Relaxed crystal structures

LiIn2S3I (Cm), relaxed in r2SCAN+rVV10:
{"group": "Cm", "cell": {"a": 13.422, "b": 3.979, "c": 7.122, "beta": 99.55}, "sites": [["Li", "2a", 0, 0, 0], ["In", "2a", 0.2668, 0, 0.7328], ["In", "2a", 0.5099, 0, 0.4944], ["S", "2a", 0.4518, 0, 0.8083], ["S", "2a", 0.7019, 0, 0.5377], ["S", "2a", 0.9493, 0, 0.3116], ["I", "2a", 0.2066, 0, 0.0788]]}

LiInSe2 (R-3m), relaxed in r2SCAN+rVV10:
{"group": "R-3m", "cell": {"a": 3.908, "c": 19.349}, "sites": [["Li", "3a", 0, 0, 0], ["In", "3b", 0, 0, 0.5], ["Se", "6c", 0, 0, 0.2484]]}

LiInGe (F-43m), relaxed in r2SCAN+rVV10:
{"group": "F-43m", "cell": {"a": 6.292}, "sites": [["In", "4a", 0, 0, 0], ["Li", "4b", 0.5, 0.5, 0.5], ["Ge", "4c", 0.25, 0.25, 0.25]]}

LiHg2InTe4 (I-42m), relaxed in r2SCAN+rVV10:
{"group": "I-42m", "cell": {"a": 6.487, "c": 12.777}, "sites": [["Li", "2a", 0, 0, 0], ["In", "2b", 0, 0, 0.5], ["Hg", "4d", 0, 0.5, 0.25], ["Te", "8i", 0.2451, 0.2451, 0.1206]]}
